Relaxed surfaces of ZrCaLa2O6 (Ibca)

Miller indices refer to the conventional cell with roughly a = 10.9 Å, b = 10.9 Å, c = 10.9 Å. A slab's termination, or an adsorbate's site, needn't be the most stable one. Unless it was free, the lattice is the bulk crystal's, which may come from another functional.

A (111) slab (16 Ca, 32 La, 96 O and 16 Zr atoms), relaxed in r2SCAN:
160
Lattice="15.3338 0 0 -7.6277 13.3436 0 0 0 27.2049" pbc="T T F"
O 13.753 0.793 7.863
O 1.647 0.864 7.92
O 7.769 11.333 7.947
O 3.909 11.128 8.315
O 0.292 4.349 8.435
O 2.105 7.308 8.355
O 10.024 7.788 8.413
O -3.827 10.901 8.364
O 0.407 11.283 8.439
O 9.604 0.65 8.468
O -2.185 7.875 8.457
O 3.502 4.566 8.599
La -0.167 6.489 8.646
La 2.243 9.74 8.618
La -1.527 2.995 8.657
Ca -1.762 10.242 8.74
La -4.093 13.123 8.704
Zr 7.772 13.203 8.75
Ca 5.925 10.288 8.879
La 4.185 13.308 8.949
La 9.467 10.093 8.972
Ca 1.914 2.923 9.085
La 5.414 3.406 9.143
Zr -3.692 6.707 9.089
La 8.055 6.746 9.113
Zr 3.815 6.49 9.174
Zr 0.252 13.186 9.153
Ca 9.703 2.79 9.255
O -2.269 5.243 9.287
O 5.861 5.793 9.267
O 7.396 2.034 9.383
O 9.859 5.166 9.354
O 4.291 8.535 9.539
O -1.76 12.65 9.508
O 7.443 8.898 9.927
O -0.026 1.808 9.968
O 3.902 1.789 9.959
O 11.916 2.316 9.971
O -5.888 12.328 9.97
O 6.15 12.296 9.995
O 0.075 6.903 10.933
O 1.715 9.704 10.92
O -1.526 9.715 10.97
O -3.758 6.879 11.076
O 0.508 13.114 11.14
O 3.657 6.314 11.154
O 5.533 3.487 11.446
O 8.087 6.664 11.42
O 9.704 9.511 11.448
O 11.216 0.054 11.495
O 9.652 2.841 11.541
O 2.305 3.431 11.578
La 9.936 5.203 11.808
Ca -1.825 5.733 11.815
Ca 5.91 5.776 11.828
La -1.574 11.991 11.823
La 7.431 2.054 11.859
La 3.708 8.668 11.865
Zr 11.608 2.042 12.015
Zr 3.834 2.094 12.037
Zr 0.089 8.796 12.001
Zr 7.81 8.817 12.003
La 0.299 2.233 12.212
Ca -5.652 11.788 12.197
La 5.594 12.296 12.229
La 1.645 5.593 12.291
La -3.5 8.969 12.255
Ca 2.067 11.784 12.264
O 2.274 0.79 12.502
O 7.471 10.803 12.527
O 5.524 0.839 12.594
O 13.495 1.306 12.609
O 11.932 4.16 12.597
O 5.89 7.996 12.592
O 0.103 10.647 13.036
O 3.98 10.659 13.049
O -3.423 11.21 13.031
O -0.314 4.495 13.066
O -1.488 7.823 13.078
O 1.701 7.881 13.104
O 6.161 5.206 14.101
O 9.351 5.264 14.127
O 8.177 8.592 14.139
O 11.286 1.877 14.174
O 3.883 2.429 14.156
O 7.76 2.44 14.169
O 1.973 5.091 14.613
O -4.069 8.927 14.608
O -5.632 11.781 14.596
O 2.339 12.248 14.611
O 0.392 2.284 14.678
O 5.589 12.298 14.703
Ca 5.796 1.303 14.941
La 11.363 4.118 14.95
La 6.218 7.494 14.914
La 2.269 0.791 14.976
Ca 13.515 1.299 15.008
La 7.564 10.854 14.993
Zr 0.053 4.27 15.202
Zr 7.774 4.291 15.204
Zr -3.745 11.045 15.19
Zr 4.029 10.994 15.168
La 4.155 4.42 15.34
La 0.432 11.033 15.346
La 9.437 1.096 15.382
Ca 1.953 7.311 15.377
Ca 9.688 7.354 15.39
La -2.074 7.884 15.397
O 5.558 9.656 15.627
O -1.789 10.246 15.664
O -3.353 13.033 15.71
O -1.841 3.576 15.757
O -0.224 6.423 15.785
O 2.33 9.6 15.759
O 11.621 6.208 16.128
O 4.205 6.774 16.05
O -0.273 13.317 16.065
O 9.389 3.372 16.235
O 6.148 3.383 16.285
O 7.788 6.184 16.272
O 1.713 0.791 17.21
O 13.751 0.759 17.235
O -4.053 10.771 17.234
O 3.96 11.298 17.246
O 7.889 11.28 17.237
O 0.42 4.189 17.277
O 9.623 0.437 17.697
O 3.572 4.552 17.666
O 0.467 11.053 17.821
O 2.002 7.294 17.938
O 10.132 7.844 17.918
O -1.996 7.921 17.851
Ca -1.84 10.298 17.95
Zr 4.048 6.597 18.031
La -0.192 6.341 18.092
Zr 11.555 6.38 18.116
La 2.449 9.681 18.062
Ca 5.948 10.164 18.12
Zr -0.017 13.245 18.052
La -1.605 2.994 18.232
Ca 1.938 2.799 18.326
La -3.95 13.123 18.256
Ca 9.625 2.845 18.465
La 9.39 10.092 18.548
Zr -7.537 13.228 18.455
La 4.328 13.308 18.501
La 5.62 3.347 18.587
La 8.03 6.598 18.559
O 4.361 8.522 18.606
O 10.048 5.213 18.748
O -1.742 12.437 18.737
O 7.456 1.804 18.766
O 11.689 2.186 18.841
O -2.162 5.3 18.792
O 7.571 8.739 18.769
O 3.954 1.959 18.89
O 5.758 5.779 18.85
O 0.093 1.754 19.258
O 6.216 12.223 19.285
O -5.89 12.294 19.342

A (110) slab (8 Ca, 16 La, 48 O and 8 Zr atoms), relaxed in r2SCAN with the first 34 atoms held:
80
Lattice="9.4127 0 0 -3.1997 8.8522 0 0 0 29.7556" pbc="T T F"
Zr 1.597 2.182 11.998
O 6.826 6.217 11.956
Zr 4.704 6.608 11.998
O 2.582 6.999 12.04
O 2.154 0.138 12.324
O -0.514 1.991 12.28
Ca -1.327 4.235 12.276
O 4.199 5.308 13.627
O 5.266 7.887 13.618
La 1.781 5.356 13.679
O 5.308 0.675 13.889
La 4.502 2.953 13.924
La -1.804 7.379 13.924
O 2.087 2.937 13.96
La 7.688 1.21 14.169
O 6.821 3.468 14.222
O -0.53 5.348 14.231
O -0.546 8.639 15.524
O 2.103 6.76 15.568
Ca 4.49 6.758 15.573
O -0.452 2.522 15.808
Zr -1.541 4.385 15.85
O 6.782 6.247 15.893
Zr 1.565 8.811 15.85
Ca 1.841 2.011 16.128
O 4.228 2.009 16.132
O 6.877 0.131 16.176
O 6.86 3.422 17.47
O -0.49 5.301 17.479
La -1.358 7.559 17.532
O 4.244 5.833 17.741
La 8.134 1.391 17.777
La 1.828 5.817 17.777
O 1.022 8.094 17.812
O 5.807 4.295 7.896
O 8.388 2.349 8.023
Ca 1.227 2.457 8.042
O 3.615 1.557 8.087
O 2.834 7.336 8.146
Zr 7.772 4.336 8.435
O 0.516 4.534 8.479
Ca 5.034 6.428 8.469
O -2.012 6.373 8.578
Zr 1.572 8.815 8.556
La 4.769 3.16 9.615
La 1.822 5.745 9.935
O 0.57 7.792 9.896
O 5.71 0.953 9.968
O 1.11 1.459 10.043
La 8.089 1.36 10.087
O 7.194 3.632 10.221
O 4.153 5.331 10.319
La -1.801 7.842 10.296
O 5.224 7.886 10.378
O 1.049 4.241 11.641
O 3.686 2.399 11.69
Ca 4.486 0.114 11.855
O 1.039 0.892 18.011
La 4.555 3.423 18.003
O 2.153 3.46 18.011
Ca 7.69 4.503 19.424
O 6.833 6.73 19.42
O 4.236 8.622 19.427
O 3.762 1.841 19.703
Zr 1.586 2.161 19.678
Zr 4.736 6.584 19.742
O -0.508 2.518 19.759
O 2.639 6.359 20.022
Ca 1.807 8.69 20.016
O 5.261 4.501 20.14
O 1.142 0.688 21.031
O 2.135 3.458 21.236
La 8.165 0.843 21.354
O -0.732 5.211 21.37
La -1.739 7.304 21.547
O 5.976 1.386 21.599
La 4.412 2.946 21.568
O 5.214 7.317 21.646
O 0.537 7.696 21.618
La 1.375 5.621 21.799

A (111) slab (12 Ca, 24 La, 72 O and 12 Zr atoms), relaxed in RPBE:
120
Lattice="15.5259 0 0 -7.7022 13.526 0 0 0 24.1564" pbc="T T F"
O 1.71 0.817 7.916
O 13.969 0.822 7.882
O 7.905 11.473 7.967
O -2.57 5.292 8.344
O 2.184 7.406 8.251
O 10.245 7.785 8.322
O -3.865 11.011 8.326
O 3.992 11.289 8.357
O 0.446 11.43 8.381
O 9.756 0.56 8.511
O -1.943 8.108 8.461
O 3.541 4.617 8.637
La -0.017 6.577 8.621
La 2.319 9.892 8.595
La -1.578 3.031 8.681
La -4.093 13.246 8.741
Ca -1.713 10.445 8.776
Zr -7.606 13.384 8.756
O 0.252 4.427 8.935
Zr -3.501 6.957 8.861
Ca 6.049 10.448 8.939
La 9.612 10.193 8.955
La 4.305 13.481 9.029
Ca 1.978 2.913 9.15
O 5.923 5.922 9.085
Zr 3.922 6.575 9.141
La 8.155 6.814 9.117
Zr 0.269 13.352 9.14
Ca 9.763 2.755 9.218
La 5.517 3.466 9.158
O 7.412 1.936 9.282
O 9.363 4.964 9.483
O 4.325 8.657 9.575
O -1.76 12.704 9.606
O 0.047 1.712 10.024
O 4.001 1.79 9.964
O 12.115 2.361 9.959
O 7.574 9.044 9.969
O -5.888 12.43 9.999
O 6.276 12.469 10.1
O -3.601 6.859 10.909
O 1.756 9.836 10.938
O 0.063 6.999 10.95
O 3.763 6.4 11.146
O -1.487 9.846 11.096
O 0.557 13.268 11.142
O 9.819 2.808 11.542
O 5.624 3.53 11.475
O 8.219 6.804 11.502
O 9.887 9.587 11.5
O 11.409 0.026 11.563
O 2.37 3.373 11.617
La 10.096 5.221 11.768
La 7.592 2.086 11.924
La 3.799 8.75 11.896
La -1.475 12.15 11.913
Ca -1.796 5.852 12.038
Ca 6.049 5.881 11.973
Zr 4.003 2.107 12.078
Zr 11.766 2.107 12.078
Zr 0.152 8.87 12.078
Zr 7.915 8.87 12.078
Ca 2.099 11.888 12.118
La 0.414 2.128 12.232
La 1.778 5.59 12.243
Ca -5.746 11.859 12.183
La -3.495 8.991 12.26
La 5.734 12.519 12.388
O 5.636 0.841 12.539
O 13.713 1.406 12.614
O 12.123 4.188 12.593
O 2.382 0.684 12.681
O 5.943 8.153 12.657
O 7.61 10.937 12.654
O -0.254 4.472 13.014
O -3.459 11.34 13.01
O 1.79 7.894 13.06
O -1.452 7.904 13.218
O 0.24 10.742 13.206
O 3.904 10.881 13.247
O 7.959 2.502 14.132
O 9.554 5.271 14.056
O 11.416 1.853 14.197
O 4.005 2.424 14.192
O 6.192 5.31 14.157
O 8.255 8.696 14.188
O 2.064 5.036 14.551
O -4.021 9.083 14.581
O 6.467 12.777 14.674
Ca 13.769 1.459 14.938
O 0.594 2.279 14.875
La 2.489 0.749 14.998
Ca 6.028 1.301 15.007
Zr 0.035 4.389 15.016
La 7.675 10.926 15.039
Zr -3.619 11.165 15.015
La 11.525 4.259 15.127
O -5.619 11.819 15.071
Ca 9.781 7.292 15.217
La 6.218 7.547 15.202
O 0.052 13.314 15.222
Zr 3.804 10.783 15.295
Zr 7.91 4.356 15.4
La 4.397 4.494 15.416
Ca 2.017 7.295 15.38
La 9.584 1.183 15.476
La 0.32 11.163 15.535
O -3.237 13.123 15.519
O -1.75 3.654 15.646
La -2.015 7.848 15.562
O 2.246 9.632 15.695
O -0.142 6.31 15.776
O 11.838 6.451 15.8
O 4.169 6.729 15.83
O 5.585 9.955 15.834
O 2.873 12.448 15.813
O -1.88 10.334 15.905
O 6.296 3.397 16.24
O 7.925 6.267 16.189
O 9.563 3.392 16.274

A (111) slab with H added as an adsorbate (12 Ca, 1 H, 24 La, 72 O and 12 Zr atoms), relaxed in RPBE with the first 74 atoms held:
121
Lattice="15.5259 0 0 -7.7022 13.526 0 0 0 24.1564" pbc="T T F"
O 13.969 0.822 6.632
O 1.71 0.817 6.666
O 7.905 11.473 6.717
O 2.184 7.406 7.001
O -2.57 5.292 7.094
O 10.245 7.785 7.072
O -3.865 11.011 7.076
O 3.992 11.289 7.107
O 0.446 11.43 7.131
O -1.943 8.108 7.211
O 9.756 0.56 7.261
La 2.319 9.892 7.345
La -1.578 3.031 7.431
O 3.541 4.617 7.387
La -0.017 6.577 7.371
Ca -1.713 10.445 7.526
La -4.093 13.246 7.491
Zr -7.606 13.384 7.506
Zr -3.501 6.957 7.611
O 0.252 4.427 7.685
La 9.612 10.193 7.705
Ca 6.049 10.448 7.689
O 5.923 5.922 7.835
La 4.305 13.481 7.779
Ca 1.978 2.913 7.9
La 5.517 3.466 7.908
Zr 3.922 6.575 7.891
La 8.155 6.814 7.867
Zr 0.269 13.352 7.89
O 7.412 1.936 8.032
Ca 9.763 2.755 7.968
O 9.363 4.964 8.233
O 4.325 8.657 8.325
O -1.76 12.704 8.356
O 4.001 1.79 8.714
O 12.115 2.361 8.709
O 7.574 9.044 8.719
O -5.888 12.43 8.749
O 0.047 1.712 8.774
O 6.276 12.469 8.85
O -3.601 6.859 9.659
O 0.063 6.999 9.7
O 1.756 9.836 9.688
O -1.487 9.846 9.846
O 3.763 6.4 9.896
O 0.557 13.268 9.892
O 5.624 3.53 10.225
O 9.887 9.587 10.25
O 11.409 0.026 10.313
O 9.819 2.808 10.292
O 8.219 6.804 10.252
O 2.37 3.373 10.367
La 10.096 5.221 10.518
La 3.799 8.75 10.646
La 7.592 2.086 10.674
Ca 6.049 5.881 10.723
La -1.475 12.15 10.663
Zr 4.003 2.107 10.828
Zr 11.766 2.107 10.828
Ca -1.796 5.852 10.788
Zr 0.152 8.87 10.828
Zr 7.915 8.87 10.828
Ca -5.746 11.859 10.933
Ca 2.099 11.888 10.868
La 0.414 2.128 10.982
La 1.778 5.59 10.993
La -3.495 8.991 11.01
La 5.734 12.519 11.138
O 5.636 0.841 11.289
O 12.123 4.188 11.343
O 2.382 0.684 11.431
O 13.713 1.406 11.364
O 5.943 8.153 11.407
O 7.61 10.937 11.404
O -0.244 4.484 11.786
O 1.791 7.903 11.814
O -3.456 11.327 11.764
O -1.449 7.911 11.972
O 0.243 10.748 11.961
O 3.898 10.888 12.012
O 9.51 5.304 12.85
O 4.029 2.442 12.946
O 7.968 2.513 12.899
O 11.407 1.855 12.956
O 6.312 5.35 12.96
O 8.237 8.679 12.955
O 2.091 5.041 13.305
O -4.033 9.063 13.335
O 6.393 12.738 13.452
O 0.564 2.242 13.569
Ca 13.791 1.45 13.695
La 2.474 0.778 13.771
Ca 6.014 1.266 13.78
Zr 0.055 4.38 13.79
La 7.687 10.954 13.797
Zr -3.621 11.172 13.768
O -5.621 11.83 13.808
La 11.549 4.26 13.885
Ca 9.869 7.37 13.934
La 6.17 7.614 13.886
Zr 7.927 4.214 14.043
O 0.096 13.329 13.98
Ca 2.015 7.302 14.123
Zr 3.823 10.802 14.054
La 4.375 4.485 14.169
O -3.218 13.108 14.246
La 9.657 1.126 14.285
La -1.992 7.84 14.309
La 0.313 11.155 14.279
O -1.747 3.657 14.398
O 2.26 9.654 14.445
O -0.135 6.319 14.512
O 4.19 6.756 14.523
O 11.844 6.445 14.564
O 5.588 9.916 14.568
O -1.871 10.326 14.638
O 2.923 12.468 14.626
O 6.326 3.404 14.985
O 9.564 3.378 15.028
O 8.028 6.352 15.191
H 8.014 6.225 16.152

A (111) slab with H added as an adsorbate (12 Ca, 1 H, 24 La, 72 O and 12 Zr atoms), relaxed in RPBE with the first 74 atoms held:
121
Lattice="15.5259 0 0 -7.7022 13.526 0 0 0 24.1564" pbc="T T F"
O 13.969 0.822 6.632
O 1.71 0.817 6.666
O 7.905 11.473 6.717
O 2.184 7.406 7.001
O -2.57 5.292 7.094
O 10.245 7.785 7.072
O -3.865 11.011 7.076
O 3.992 11.289 7.107
O 0.446 11.43 7.131
O -1.943 8.108 7.211
O 9.756 0.56 7.261
La 2.319 9.892 7.345
La -1.578 3.031 7.431
O 3.541 4.617 7.387
La -0.017 6.577 7.371
Ca -1.713 10.445 7.526
La -4.093 13.246 7.491
Zr -7.606 13.384 7.506
Zr -3.501 6.957 7.611
O 0.252 4.427 7.685
La 9.612 10.193 7.705
Ca 6.049 10.448 7.689
O 5.923 5.922 7.835
La 4.305 13.481 7.779
Ca 1.978 2.913 7.9
La 5.517 3.466 7.908
Zr 3.922 6.575 7.891
La 8.155 6.814 7.867
Zr 0.269 13.352 7.89
O 7.412 1.936 8.032
Ca 9.763 2.755 7.968
O 9.363 4.964 8.233
O 4.325 8.657 8.325
O -1.76 12.704 8.356
O 4.001 1.79 8.714
O 12.115 2.361 8.709
O 7.574 9.044 8.719
O -5.888 12.43 8.749
O 0.047 1.712 8.774
O 6.276 12.469 8.85
O -3.601 6.859 9.659
O 0.063 6.999 9.7
O 1.756 9.836 9.688
O -1.487 9.846 9.846
O 3.763 6.4 9.896
O 0.557 13.268 9.892
O 5.624 3.53 10.225
O 9.887 9.587 10.25
O 11.409 0.026 10.313
O 9.819 2.808 10.292
O 8.219 6.804 10.252
O 2.37 3.373 10.367
La 10.096 5.221 10.518
La 3.799 8.75 10.646
La 7.592 2.086 10.674
Ca 6.049 5.881 10.723
La -1.475 12.15 10.663
Zr 4.003 2.107 10.828
Zr 11.766 2.107 10.828
Ca -1.796 5.852 10.788
Zr 0.152 8.87 10.828
Zr 7.915 8.87 10.828
Ca -5.746 11.859 10.933
Ca 2.099 11.888 10.868
La 0.414 2.128 10.982
La 1.778 5.59 10.993
La -3.495 8.991 11.01
La 5.734 12.519 11.138
O 5.636 0.841 11.289
O 12.123 4.188 11.343
O 2.382 0.684 11.431
O 13.713 1.406 11.364
O 5.943 8.153 11.407
O 7.61 10.937 11.404
O -0.231 4.486 11.799
O 1.792 7.9 11.825
O -3.463 11.326 11.76
O -1.449 7.911 11.974
O 0.247 10.736 11.96
O 3.905 10.881 12.001
O 9.527 5.246 12.82
O 7.959 2.547 12.888
O 5.929 5.431 12.941
O 11.412 1.856 12.959
O 4.015 2.432 12.959
O 8.22 8.677 12.967
O 2.13 5.116 13.321
O -4.035 9.058 13.332
O 6.353 12.722 13.468
O 0.566 2.241 13.556
Ca 6.021 1.278 13.745
Ca 13.785 1.445 13.695
La 2.461 0.756 13.782
Zr 0.051 4.372 13.804
La 7.663 10.945 13.806
Zr -3.627 11.168 13.766
O -5.636 11.816 13.823
La 11.547 4.25 13.872
La 6.283 7.555 13.895
O 0.07 13.316 13.91
Ca 9.798 7.293 13.97
Zr 3.822 10.799 14.041
Ca 1.898 7.311 14.124
La 9.601 1.154 14.225
Zr 7.956 4.309 14.186
La 4.333 4.382 14.224
O -3.227 13.106 14.235
La -2.04 7.854 14.308
La 0.325 11.163 14.271
O -1.737 3.654 14.397
O 2.279 9.627 14.433
O -0.156 6.319 14.509
O 11.824 6.428 14.556
O 5.571 9.887 14.578
O -1.877 10.329 14.635
O 2.846 12.444 14.575
O 7.906 6.272 14.906
O 6.292 3.387 14.965
O 9.549 3.39 15.064
O 4.055 6.776 15.096
H 4.126 7.133 15.996
